Relaxed structures from a DFT study of Ba on Si's site in SiC (P63mc)

They can include metastable forms and reference structures, such as a clean host or a free molecule. Learned potentials proposed many of the starting structures, and made any amorphous part.

A periodic cell (BaC48Si47, charge +2, atomic moments summing to 1.1 μB), relaxed in r2SCAN:
96
Lattice="0 0 10.0772 9.2335 5.3309 0 0 10.6619 0" pbc="T T T"
C 1.944 2.895 1.726
C 7.26 8.254 1.711
C 0.009 10.172 1.719
C 6.186 5.349 1.892
C 3.133 5.37 1.875
C 1.544 7.925 1.874
C 4.545 8.025 1.873
C 9.231 10.631 1.891
C 3.054 10.675 1.891
C 6.095 10.707 1.874
C 7.685 13.252 1.873
C 4.676 13.359 1.875
Si 1.602 4.53 2.523
Si 4.637 4.455 2.522
Si 3.072 7.106 2.519
Si 6.03 7.122 2.521
Ba 9.207 7.102 2.494
Si 1.591 9.669 2.522
Si 4.592 9.787 2.519
Si 7.624 9.873 2.52
Si 3.185 12.447 2.523
Si 6.149 12.44 2.519
Si 9.232 12.411 2.521
Si 7.647 14.993 2.522
C 3.078 1.782 4.412
C 1.544 4.437 4.411
C 4.626 4.447 4.41
C 0.002 7.098 4.409
C 3.079 7.107 4.402
C 6.161 7.114 4.409
C 1.535 9.772 4.41
C 4.61 9.778 4.408
C 7.693 9.767 4.408
C 6.157 12.439 4.402
C 7.703 15.103 4.41
C 0.004 1.775 4.904
Si 0.002 5.328 5.043
Si 3.093 5.339 5.037
Si 6.16 5.331 5.044
Si 1.542 7.981 5.035
Si 4.604 8.006 5.036
Si 3.078 10.663 5.044
Si 6.144 10.67 5.035
Si 4.633 13.334 5.036
Si 7.697 13.309 5.037
Si 1.604 2.7 5.127
Si 7.634 8.033 5.134
Si 0.004 10.589 5.131
C 0.002 5.322 6.926
C 3.088 5.338 6.913
C 6.163 5.335 6.928
C 1.543 7.983 6.912
C 4.604 8.001 6.912
C 3.072 10.667 6.927
C 6.147 10.672 6.911
C 4.629 13.332 6.913
C 7.693 13.314 6.913
C 1.565 2.68 6.993
C 7.667 8.012 6.997
C 0.001 10.631 6.996
Si 1.547 6.21 7.549
Si 4.622 6.23 7.549
Si 0.002 8.834 7.548
Si 3.067 8.886 7.548
Si 6.109 8.913 7.547
Si 7.69 11.54 7.549
Si 4.613 11.561 7.55
Si 6.168 14.214 7.549
Si 0.002 3.563 7.576
Si 3.121 3.578 7.551
Si 7.689 6.215 7.577
Si 1.548 11.546 7.576
C 3.136 3.589 9.418
C 1.547 6.199 9.444
C 4.632 6.236 9.445
C 0 8.813 9.415
C 3.057 8.89 9.443
C 6.092 8.923 9.412
C 7.689 11.529 9.444
C 4.604 11.569 9.444
C 6.177 14.221 9.444
C 1.537 0.891 9.475
C 0 3.548 9.477
C 7.702 6.224 9.482
Si 1.604 2.701 9.983
Si 7.623 8.041 9.971
Si 0.006 10.583 9.975
Si 0.001 5.33 10.073
Si 3.101 5.347 10.064
Si 6.155 5.331 10.073
Si 1.543 7.966 10.062
Si 4.587 8.009 10.061
Si 3.079 10.662 10.074
Si 6.13 10.681 10.062
Si 4.641 13.34 10.064
Si 7.69 13.296 10.061

A periodic cell (BaC48Si47, charge +4, atomic moments summing to 1 μB), relaxed in r2SCAN:
96
Lattice="0 0 10.0772 9.2335 5.3309 0 0 10.6619 0" pbc="T T T"
C 1.996 2.925 1.694
C 7.271 8.24 1.714
C 0.001 10.197 1.723
C 4.669 2.698 1.866
C 6.178 5.344 1.89
C 3.135 5.362 1.866
C 1.537 7.93 1.873
C 4.551 8.018 1.871
C 9.229 10.632 1.889
C 3.052 10.671 1.89
C 6.094 10.696 1.87
C 7.682 13.262 1.872
Ba 0.022 1.814 2.507
Si 1.596 4.548 2.529
Si 4.641 4.456 2.529
Si 3.067 7.11 2.531
Si 6.04 7.107 2.529
Si 1.587 9.678 2.527
Si 4.591 9.781 2.525
Si 7.631 9.872 2.527
Si 3.195 12.43 2.53
Si 6.153 12.435 2.531
Si 9.228 12.416 2.526
Si 7.643 15.01 2.529
C 3.068 1.779 4.408
C 1.538 4.431 4.407
C 4.622 4.444 4.409
C 3.072 7.102 4.404
C 6.156 7.111 4.411
C 1.529 9.77 4.41
C 4.604 9.774 4.409
C 7.688 9.764 4.408
C 6.149 12.436 4.403
C 9.228 12.427 4.41
C 7.697 15.101 4.411
C 9.225 7.101 4.914
Si 4.626 2.671 5.038
Si 3.089 5.334 5.039
Si 6.154 5.328 5.048
Si 1.532 7.977 5.038
Si 4.598 8.001 5.037
Si 3.071 10.657 5.046
Si 6.136 10.665 5.037
Si 9.229 10.658 5.046
Si 7.689 13.308 5.037
Si 1.601 2.699 5.135
Si 7.623 8.032 5.132
Si 9.229 15.912 5.129
C 0 5.322 6.926
C 3.087 5.339 6.912
C 6.162 5.333 6.926
C 1.541 7.981 6.913
C 4.601 8 6.912
C 3.071 10.665 6.926
C 6.144 10.671 6.913
C 4.629 13.33 6.911
C 7.691 13.311 6.912
C 1.563 2.678 6.998
C 7.667 8.011 6.998
C 0 10.628 6.997
Si 3.124 3.579 7.545
Si 4.621 6.228 7.549
Si 6.106 8.908 7.546
Si 4.609 11.558 7.55
Si 6.166 14.214 7.549
Si 9.229 14.162 7.548
Si 1.542 6.209 7.55
Si 7.685 6.212 7.572
Si 3.062 8.883 7.551
Si 9.231 8.894 7.57
Si 1.546 11.541 7.571
Si 7.687 11.539 7.55
C 3.153 3.598 9.413
C 1.547 6.202 9.443
C 4.637 6.238 9.442
C 0.003 8.817 9.421
C 3.059 8.889 9.444
C 6.096 8.922 9.42
C 7.69 11.53 9.444
C 4.606 11.566 9.442
C 6.182 14.222 9.442
C 1.541 0.893 9.472
C 0.005 3.55 9.474
C 7.703 6.224 9.471
Si 1.612 2.704 9.955
Si 7.639 8.032 9.969
Si 0.007 10.596 9.976
Si 0.004 5.335 10.072
Si 6.16 5.333 10.074
Si 3.106 5.356 10.057
Si 1.547 7.971 10.065
Si 4.591 8.01 10.063
Si 3.085 10.662 10.073
Si 6.138 10.683 10.062
Si 4.653 13.339 10.057
Si 7.696 13.3 10.063

A periodic cell (BaC48Si47, charge -1, atomic moments summing to 0.6 μB), relaxed in r2SCAN:
96
Lattice="0 0 10.0772 9.2335 5.3309 0 0 10.6619 0" pbc="T T T"
Si 4.633 2.686 0.006
Si 0.001 5.32 0.01
Si 3.104 5.335 0.006
Si 6.169 5.338 0.006
Si 1.539 7.962 0.002
Si 3.069 10.669 0.01
Si 6.124 10.681 0.002
C 7.238 8.298 1.712
C 0.035 10.125 1.715
C 1.851 2.844 1.774
C 0.003 5.307 1.895
C 3.137 5.369 1.889
C 6.197 5.354 1.896
C 1.567 7.907 1.887
C 4.53 8.027 1.88
C 3.059 10.676 1.894
C 6.091 10.732 1.887
C 7.678 13.238 1.881
C 4.68 13.359 1.889
Ba 9.055 7.012 2.375
Si 3.121 1.828 2.504
Si 1.605 4.454 2.504
Si 4.64 4.456 2.516
Si 0.007 7.077 2.513
Si 3.079 7.09 2.52
Si 6.048 7.159 2.507
Si 1.576 9.67 2.511
Si 4.592 9.795 2.513
Si 7.622 9.86 2.511
Si 6.141 12.449 2.519
Si 7.689 14.987 2.507
C 3.085 1.79 4.415
C 1.554 4.441 4.415
C 4.632 4.451 4.412
C 0.006 7.103 4.409
C 3.086 7.109 4.407
C 6.168 7.125 4.409
C 1.539 9.771 4.414
C 4.616 9.78 4.409
C 7.693 9.774 4.413
C 6.16 12.445 4.407
C 7.716 15.107 4.409
C 0.012 1.783 4.798
Si 4.625 2.672 5.033
Si 0.011 5.323 5.029
Si 3.087 5.334 5.033
Si 6.173 5.34 5.027
Si 1.546 7.991 5.03
Si 4.617 8.004 5.03
Si 3.076 10.675 5.029
Si 6.155 10.671 5.03
Si 7.702 13.323 5.03
Si 0.015 0.009 5.117
Si 1.545 2.668 5.101
Si 7.71 8.004 5.117
C 4.635 2.676 6.915
C 0.005 5.325 6.924
C 3.096 5.341 6.915
C 6.17 5.339 6.924
C 1.546 7.98 6.911
C 4.605 8.003 6.91
C 3.076 10.669 6.924
C 6.146 10.676 6.911
C 7.695 13.313 6.91
C 1.582 2.69 6.991
C 7.66 8.023 6.998
C 0.006 10.618 6.998
Si 0.005 8.837 7.548
Si 3.067 8.889 7.549
Si 6.117 8.912 7.547
Si 7.693 11.539 7.549
Si 1.545 0.896 7.58
Si 0.01 3.554 7.58
Si 3.117 3.576 7.56
Si 1.551 6.207 7.553
Si 4.627 6.231 7.551
Si 7.703 6.224 7.581
Si 4.613 11.566 7.552
Si 6.172 14.218 7.551
C 3.135 3.587 9.415
C 1.551 6.196 9.448
C 4.634 6.237 9.449
C 0.001 8.796 9.401
C 3.053 8.89 9.445
C 6.078 8.93 9.401
C 7.686 11.527 9.445
C 4.602 11.573 9.448
C 6.18 14.221 9.449
C 1.536 0.892 9.476
C 0.002 3.55 9.477
C 7.71 6.228 9.487
Si 7.612 8.064 10.006
Si 0.018 10.558 10.009
Si 1.61 2.706 10.07
Si 4.586 8.015 10.073
Si 7.696 13.292 10.073

A periodic cell (BaC48Si47, charge +1, atomic moments summing to 0.5 μB), relaxed in r2SCAN:
96
Lattice="0 0 10.0772 9.2335 5.3309 0 0 10.6619 0" pbc="T T T"
Si 3.074 10.66 0.003
Si 9.229 10.66 0.003
C 7.282 8.314 1.744
C 0.07 10.146 1.742
C 1.882 2.865 1.754
C 4.656 2.699 1.886
C 3.127 5.35 1.886
C 6.205 5.359 1.893
C 1.566 7.916 1.885
C 4.544 8.024 1.875
C 9.229 10.647 1.894
C 3.062 10.666 1.893
C 6.097 10.728 1.885
C 7.681 13.249 1.875
Ba 8.995 6.97 2.233
Si 1.578 4.501 2.541
Si 4.642 4.457 2.532
Si 0.009 7.08 2.526
Si 3.078 7.085 2.529
Si 6.028 7.152 2.536
Si 1.611 9.654 2.539
Si 4.596 9.797 2.526
Si 7.626 9.898 2.54
Si 3.147 12.444 2.541
Si 6.134 12.45 2.528
Si 7.669 14.971 2.535
C 3.078 1.784 4.424
C 1.545 4.441 4.425
C 4.628 4.45 4.419
C 0.003 7.102 4.415
C 3.082 7.104 4.413
C 6.161 7.123 4.414
C 1.542 9.763 4.421
C 4.612 9.78 4.415
C 7.686 9.783 4.421
C 6.153 12.445 4.412
C 7.71 15.102 4.414
C 0.007 1.783 4.681
Si 4.622 2.674 5.043
Si 0.002 5.326 5.043
Si 3.087 5.332 5.043
Si 6.168 5.339 5.036
Si 1.542 7.986 5.042
Si 4.61 8.005 5.039
Si 3.074 10.667 5.043
Si 6.147 10.671 5.042
Si 7.698 13.318 5.039
Si 0.013 0.015 5.092
Si 1.53 2.661 5.086
Si 7.713 8.001 5.092
C 4.627 2.675 6.922
C -0.001 5.325 6.929
C 3.09 5.336 6.923
C 6.167 5.338 6.927
C 1.542 7.977 6.918
C 4.603 8 6.916
C 3.072 10.665 6.929
C 6.14 10.675 6.919
C 7.691 13.313 6.916
C 1.568 2.683 6.975
C 7.662 8.018 6.976
C 0.002 10.624 6.975
Si 0.001 8.841 7.537
Si 3.064 8.886 7.548
Si 6.118 8.908 7.538
Si 7.688 11.539 7.549
Si 6.166 14.218 7.55
Si 1.54 0.891 7.56
Si 0.002 3.554 7.56
Si 3.104 3.569 7.553
Si 1.546 6.204 7.553
Si 4.624 6.228 7.55
Si 7.701 6.223 7.563
Si 4.607 11.564 7.553
C 3.127 3.583 9.429
C 1.546 6.194 9.45
C 3.052 8.886 9.446
C 6.077 8.928 9.409
C 7.682 11.528 9.446
C 4.598 11.569 9.449
C 9.231 14.125 9.408
C 6.173 14.222 9.45
C 4.631 6.232 9.45
C 7.71 6.229 9.485
C 9.228 8.885 9.469
C 1.536 11.546 9.469
Si 1.595 2.698 9.997
Si 7.605 8.077 9.967
Si 0.024 10.544 9.966
Si 4.635 2.678 10.073
Si 3.098 5.341 10.074
Si 6.164 5.336 10.075
Si 1.544 7.955 10.071
Si 4.579 8.008 10.062
Si 6.121 10.688 10.072
Si 7.685 13.29 10.062

A periodic cell (BaC48Si47, charge +1, atomic moments summing to 1.7 μB), relaxed in r2SCAN:
96
Lattice="0 0 10.0772 9.2335 5.3309 0 0 10.6619 0" pbc="T T T"
Si 6.165 5.336 0.002
Si 3.076 10.658 -0.001
Si 9.23 10.663 0
C 1.952 2.903 1.719
C 7.298 8.247 1.732
C 0.021 10.207 1.737
C 4.669 2.697 1.875
C 6.188 5.348 1.895
C 3.133 5.358 1.875
C 1.561 7.914 1.88
C 4.545 8.015 1.874
C 9.226 10.641 1.89
C 3.056 10.665 1.89
C 6.093 10.721 1.879
C 7.675 13.256 1.875
Si 1.593 4.529 2.516
Si 4.644 4.457 2.518
Si 3.08 7.095 2.515
Si 6.061 7.138 2.503
Ba 9.199 7.095 2.505
Si 1.565 9.668 2.503
Si 4.597 9.78 2.511
Si 7.616 9.855 2.505
Si 3.18 12.441 2.516
Si 6.147 12.445 2.515
Si 9.231 12.421 2.51
Si 7.681 15.009 2.501
C 3.071 1.782 4.41
C 1.54 4.435 4.41
C 4.624 4.447 4.408
C 3.079 7.102 4.4
C 6.162 7.114 4.404
C 1.536 9.766 4.405
C 4.61 9.775 4.404
C 7.687 9.773 4.405
C 6.151 12.443 4.4
C 9.232 12.432 4.403
C 7.703 15.106 4.403
C 0.001 1.778 4.929
Si 4.627 2.674 5.035
Si 3.09 5.335 5.035
Si 6.162 5.333 5.035
Si 1.541 7.98 5.03
Si 4.607 8.001 5.029
Si 3.075 10.658 5.036
Si 6.142 10.672 5.03
Si 9.229 10.662 5.036
Si 7.693 13.316 5.029
Si 1.598 2.699 5.138
Si 7.635 8.037 5.13
Si 0.006 10.589 5.129
C 4.627 2.671 6.914
C 0 5.325 6.923
C 3.087 5.337 6.914
C 6.162 5.335 6.922
C 1.542 7.981 6.908
C 4.604 7.999 6.907
C 3.073 10.664 6.922
C 6.144 10.671 6.909
C 7.69 13.315 6.907
C 1.564 2.68 7.003
C 7.668 8.012 6.997
C 0 10.63 6.996
Si 4.623 6.229 7.549
Si 0 8.833 7.548
Si 3.067 8.882 7.548
Si 6.111 8.91 7.548
Si 7.687 11.542 7.548
Si 6.168 14.216 7.549
Si 3.119 3.577 7.554
Si 1.546 6.211 7.551
Si 7.687 6.214 7.586
Si 9.232 8.897 7.584
Si 1.549 11.542 7.584
Si 4.612 11.56 7.55
C 3.135 3.587 9.419
C 1.546 6.201 9.445
C 4.634 6.234 9.445
C 0.001 8.814 9.403
C 3.057 8.886 9.442
C 6.094 8.921 9.405
C 7.685 11.533 9.443
C 4.603 11.566 9.444
C 6.177 14.222 9.445
C 1.534 0.886 9.478
C 7.708 6.226 9.48
C 9.229 8.882 9.479
Si 1.597 2.698 9.984
Si 7.62 8.041 10.013
Si 0.002 10.574 10.019
Si 3.101 5.348 10.065
Si 1.537 7.97 10.071
Si 4.593 8.009 10.065
Si 6.13 10.676 10.07
Si 4.643 13.339 10.065
Si 7.695 13.301 10.066

A periodic cell (BaC48Si47, charge +3, atomic moments summing to 0.6 μB), relaxed in r2SCAN:
96
Lattice="0 0 10.0772 9.2335 5.3309 0 0 10.6619 0" pbc="T T T"
C 1.917 2.882 1.736
C 7.234 8.283 1.702
C 0.02 10.131 1.707
C 0 5.303 1.892
C 3.126 5.365 1.875
C 6.19 5.351 1.89
C 1.541 7.928 1.872
C 4.54 8.033 1.868
C 3.055 10.675 1.892
C 6.095 10.699 1.871
C 7.688 13.245 1.869
C 4.67 13.352 1.875
Si 1.595 4.52 2.53
Si 4.635 4.453 2.528
Si 0.001 7.078 2.528
Si 3.075 7.099 2.53
Si 6.018 7.119 2.529
Ba 9.146 7.066 2.452
Si 1.609 9.67 2.535
Si 4.591 9.79 2.528
Si 7.638 9.89 2.534
Si 3.173 12.447 2.53
Si 6.147 12.442 2.53
Si 7.64 14.982 2.53
C 3.081 1.783 4.414
C 1.546 4.441 4.413
C 4.628 4.449 4.411
C 0.003 7.099 4.412
C 3.081 7.108 4.407
C 6.164 7.117 4.407
C 1.538 9.771 4.413
C 4.61 9.78 4.412
C 7.693 9.773 4.411
C 6.158 12.441 4.406
C 7.706 15.106 4.408
C 0.007 1.779 4.875
Si 4.63 2.674 5.04
Si 0.007 5.329 5.048
Si 3.092 5.338 5.041
Si 6.16 5.333 5.046
Si 1.54 7.98 5.04
Si 4.605 8.008 5.039
Si 3.079 10.668 5.049
Si 6.143 10.671 5.04
Si 7.699 13.311 5.039
Si 1.603 2.701 5.115
Si 7.641 8.037 5.129
Si 0.009 10.594 5.127
C 0.002 5.325 6.928
C 3.091 5.338 6.916
C 6.167 5.337 6.929
C 1.545 7.982 6.917
C 4.605 8.001 6.914
C 3.074 10.666 6.928
C 6.147 10.674 6.916
C 4.63 13.334 6.915
C 7.693 13.315 6.914
C 1.565 2.68 6.986
C 7.67 8.014 6.994
C 0.003 10.632 6.993
Si 3.118 3.576 7.549
Si 4.622 6.228 7.549
Si 0 8.835 7.544
Si 6.112 8.91 7.542
Si 7.691 11.54 7.549
Si 6.167 14.215 7.549
Si 0.006 3.564 7.569
Si 1.548 6.208 7.55
Si 7.692 6.217 7.571
Si 3.067 8.887 7.55
Si 1.551 11.55 7.569
Si 4.612 11.563 7.55
C 3.135 3.587 9.42
C 1.549 6.199 9.444
C 4.635 6.236 9.446
C 0.002 8.806 9.419
C 3.057 8.892 9.443
C 6.086 8.927 9.419
C 7.69 11.528 9.443
C 4.604 11.569 9.444
C 6.179 14.222 9.446
C 1.54 0.891 9.471
C 0.003 3.553 9.472
C 7.708 6.227 9.483
Si 1.603 2.701 9.985
Si 7.633 8.049 9.954
Si 0.017 10.584 9.959
Si 0.004 5.334 10.075
Si 3.102 5.346 10.064
Si 6.159 5.332 10.071
Si 1.549 7.964 10.062
Si 4.583 8.009 10.059
Si 3.083 10.663 10.075
Si 6.132 10.688 10.061
Si 4.643 13.341 10.065
Si 7.689 13.293 10.06

A periodic cell (BaC48Si47, charge +3, atomic moments summing to 1.6 μB), relaxed in r2SCAN:
96
Lattice="0 0 10.0772 9.2335 5.3309 0 0 10.6619 0" pbc="T T T"
C 1.919 2.883 1.738
C 7.236 8.282 1.705
C 0.02 10.135 1.712
C -0.001 5.305 1.892
C 3.127 5.364 1.876
C 6.19 5.351 1.891
C 1.541 7.929 1.872
C 4.54 8.032 1.868
C 3.055 10.674 1.892
C 6.095 10.699 1.871
C 7.686 13.245 1.869
C 4.669 13.353 1.876
Ba 9.142 7.067 2.443
Si 1.594 4.522 2.531
Si 4.635 4.452 2.528
Si 0.001 7.08 2.527
Si 3.074 7.098 2.529
Si 6.019 7.118 2.531
Si 1.609 9.67 2.535
Si 4.591 9.79 2.527
Si 7.638 9.89 2.534
Si 3.173 12.445 2.532
Si 6.146 12.442 2.529
Si 7.64 14.983 2.531
C 3.081 1.783 4.415
C 1.546 4.441 4.415
C 4.628 4.448 4.411
C 0.003 7.1 4.411
C 3.081 7.107 4.406
C 6.163 7.117 4.408
C 1.539 9.771 4.413
C 4.611 9.779 4.411
C 7.693 9.773 4.411
C 6.157 12.441 4.405
C 7.706 15.105 4.409
C 0.007 1.779 4.871
Si 4.631 2.674 5.041
Si 0.007 5.33 5.048
Si 3.093 5.338 5.041
Si 6.16 5.332 5.046
Si 1.541 7.98 5.039
Si 4.604 8.007 5.038
Si 3.08 10.667 5.048
Si 6.143 10.672 5.039
Si 7.697 13.31 5.038
Si 1.604 2.701 5.116
Si 7.641 8.036 5.126
Si 0.008 10.594 5.125
C 0.003 5.326 6.928
C 3.091 5.338 6.916
C 6.166 5.336 6.928
C 1.546 7.983 6.916
C 4.605 8 6.913
C 3.075 10.666 6.928
C 6.148 10.674 6.915
C 4.63 13.334 6.916
C 7.693 13.315 6.913
C 1.564 2.68 6.987
C 7.672 8.013 6.992
C 0.003 10.633 6.992
Si 4.623 6.228 7.55
Si 0 8.835 7.541
Si 3.068 8.887 7.55
Si 6.113 8.91 7.539
Si 7.692 11.541 7.549
Si 6.167 14.215 7.55
Si 0.006 3.565 7.57
Si 3.119 3.577 7.55
Si 1.548 6.21 7.551
Si 7.691 6.216 7.571
Si 1.552 11.549 7.57
Si 4.613 11.563 7.551
C 3.135 3.587 9.421
C 1.549 6.2 9.445
C 4.635 6.236 9.446
C 0.002 8.806 9.418
C 3.057 8.891 9.443
C 6.087 8.927 9.417
C 7.69 11.529 9.443
C 4.605 11.569 9.445
C 6.179 14.222 9.446
C 1.539 0.891 9.473
C 0.002 3.552 9.474
C 7.708 6.227 9.485
Si 1.604 2.701 9.987
Si 7.631 8.049 9.954
Si 0.016 10.582 9.96
Si 0.003 5.335 10.074
Si 3.103 5.347 10.065
Si 6.159 5.332 10.072
Si 1.549 7.965 10.062
Si 4.584 8.008 10.059
Si 3.083 10.662 10.075
Si 6.133 10.687 10.061
Si 4.643 13.34 10.065
Si 7.69 13.294 10.06

A periodic cell (BaC92Si91, charge -2), relaxed in r2SCAN:
184
Lattice="1.5389 7.9964 10.0772 10.7724 7.9964 0 -9.2335 10.6619 0" pbc="T T T"
Si -0.001 5.318 0.005
Si -3.098 5.374 0.007
Si 3.099 5.371 0.011
Si -4.64 8.011 0
Si -1.543 7.994 0.004
Si 1.518 7.995 0.002
Si 4.576 8.006 0.01
Si -3.038 10.647 0.008
Si 0.012 10.655 0.005
Si 3.078 10.658 0.002
Si 6.163 10.657 0.001
Si -4.612 13.333 0.004
Si -1.563 13.283 0.003
Si 4.643 13.292 0.01
Ba 1.54 18.661 0.121
C 1.535 2.654 1.886
C -0.001 5.325 1.895
C 3.082 5.338 1.899
C -4.626 8.001 1.891
C -1.541 7.993 1.895
C 1.534 7.994 1.891
C 4.608 7.997 1.897
C 7.708 7.997 1.883
C 9.237 10.65 1.885
C -6.167 10.664 1.891
C -3.072 10.656 1.898
C 0.003 10.659 1.896
C 3.079 10.661 1.893
C 6.163 10.659 1.894
C -4.62 13.324 1.897
C -1.545 13.319 1.893
C 1.54 13.33 1.886
C 4.625 13.322 1.897
C 7.688 13.334 1.893
C -3.074 15.996 1.885
C 0.006 16 1.887
C 3.07 16.003 1.89
Si -1.547 4.434 2.516
Si 1.543 4.434 2.52
Si -3.088 7.109 2.521
Si 0 7.104 2.527
Si 3.072 7.111 2.535
Si 6.162 7.112 2.514
Si -4.621 9.779 2.524
Si -1.538 9.771 2.526
Si 1.54 9.768 2.527
Si 4.622 9.775 2.522
Si 7.702 9.767 2.531
Si -6.163 12.436 2.533
Si -3.08 12.434 2.526
Si 0.002 12.443 2.516
Si 3.077 12.443 2.516
Si 6.157 12.434 2.529
Si -4.61 15.102 2.518
Si -1.533 15.103 2.517
Si 1.539 15.111 2.526
Si 4.608 15.104 2.522
Si 10.773 9.81 2.647
Si -0.031 17.751 2.645
Si 3.108 17.753 2.649
C 1.539 18.658 2.581
C 1.547 4.45 4.412
C 0 7.11 4.419
C 3.07 7.113 4.424
C -4.603 9.775 4.422
C -1.533 9.773 4.414
C 1.541 9.768 4.419
C 4.619 9.777 4.411
C 7.699 9.764 4.434
C -6.163 12.436 4.437
C -3.079 12.432 4.421
C 0 12.449 4.404
C 3.075 12.448 4.404
C 6.154 12.431 4.422
C 9.213 12.443 4.406
C -4.609 15.096 4.406
C -1.543 15.092 4.414
C 1.538 15.115 4.43
C 4.619 15.092 4.418
C 7.681 15.104 4.407
C -3.086 17.767 4.403
C -0.08 17.722 4.517
C 3.163 17.724 4.521
C 1.538 20.531 4.519
Si 1.54 18.659 4.898
Si -0.013 5.323 5.023
Si -1.551 7.988 5.026
Si 4.62 7.992 5.026
Si -3.069 10.657 5.047
Si 0.006 10.675 5.025
Si 3.078 10.674 5.025
Si -4.617 13.322 5.048
Si -1.542 13.325 5.041
Si 1.538 13.336 5.041
Si 4.617 13.323 5.042
Si 7.686 13.329 5.041
Si -6.143 15.992 5.027
Si -3.077 15.991 5.035
Si 6.15 15.994 5.042
Si 1.536 7.995 5.09
Si 6.158 10.655 5.051
Si 9.222 10.684 5.085
Si -0.019 15.975 5.082
Si 3.094 15.976 5.083
Si -1.564 18.647 5.082
Si 4.643 18.653 5.088
Si 3.083 21.35 5.09
C -3.071 10.659 6.936
C 0.001 10.693 6.885
C 3.079 10.695 6.886
C 6.149 10.66 6.941
C -4.607 13.321 6.935
C -1.538 13.332 6.929
C 1.538 13.331 6.931
C 4.615 13.335 6.93
C 7.685 13.326 6.931
C 10.744 13.306 6.884
C -6.126 15.974 6.889
C -3.074 15.993 6.924
C 6.145 15.996 6.928
C 9.203 15.976 6.886
C -4.589 18.646 6.887
C 1.542 18.657 6.895
C 1.537 7.995 6.995
C -0.002 15.98 6.959
C 3.075 15.98 6.959
C -1.547 18.659 6.956
C 4.632 18.664 6.964
C -0.019 21.323 6.958
C 3.09 21.332 6.967
Si -0.076 8.927 7.532
Si 3.152 8.928 7.533
Si 1.54 11.545 7.543
Si 9.237 14.215 7.542
Si -7.695 16.79 7.533
Si -4.621 16.887 7.543
Si -1.535 11.555 7.567
Si 4.614 11.557 7.569
Si 7.685 11.55 7.577
Si -3.076 14.222 7.561
Si 0.001 14.212 7.574
Si 3.075 14.211 7.574
Si 6.153 14.223 7.563
Si -1.542 16.88 7.571
Si 1.536 16.894 7.556
Si 4.611 16.88 7.573
Si 7.69 16.877 7.569
Si -3.079 19.545 7.582
Si 0.011 19.533 7.556
Si 3.068 19.54 7.56
Si 6.168 19.545 7.58
Si 1.532 22.209 7.577
Si 4.629 22.211 7.581
C 3.488 9.126 9.274
C 10.361 17.12 9.272
C 3.077 24.405 9.276
C 1.539 11.541 9.442
C 9.245 14.219 9.44
C -4.633 16.898 9.443
C -1.58 11.639 9.46
C 4.661 11.638 9.464
C -3.09 14.24 9.456
C 0.003 14.216 9.467
C 3.075 14.214 9.467
C 6.166 14.242 9.458
C -1.546 16.868 9.465
C 1.528 16.881 9.459
C 4.583 16.878 9.464
C 7.605 16.879 9.463
C -2.983 19.544 9.472
C 0.019 19.514 9.458
C 3.083 19.534 9.461
C 6.17 19.524 9.469
C 1.488 22.128 9.467
C 4.672 22.133 9.47
C -1.54 22.217 9.467
Si -0.068 10.712 10.047
Si 3.147 10.713 10.049
Si 9.161 16.024 10.045
Si 1.531 23.903 10.048
Si 7.705 13.337 10.073
Si -4.542 18.699 10.053
Si 3.079 21.312 10.071
Si 4.623 23.907 10.051
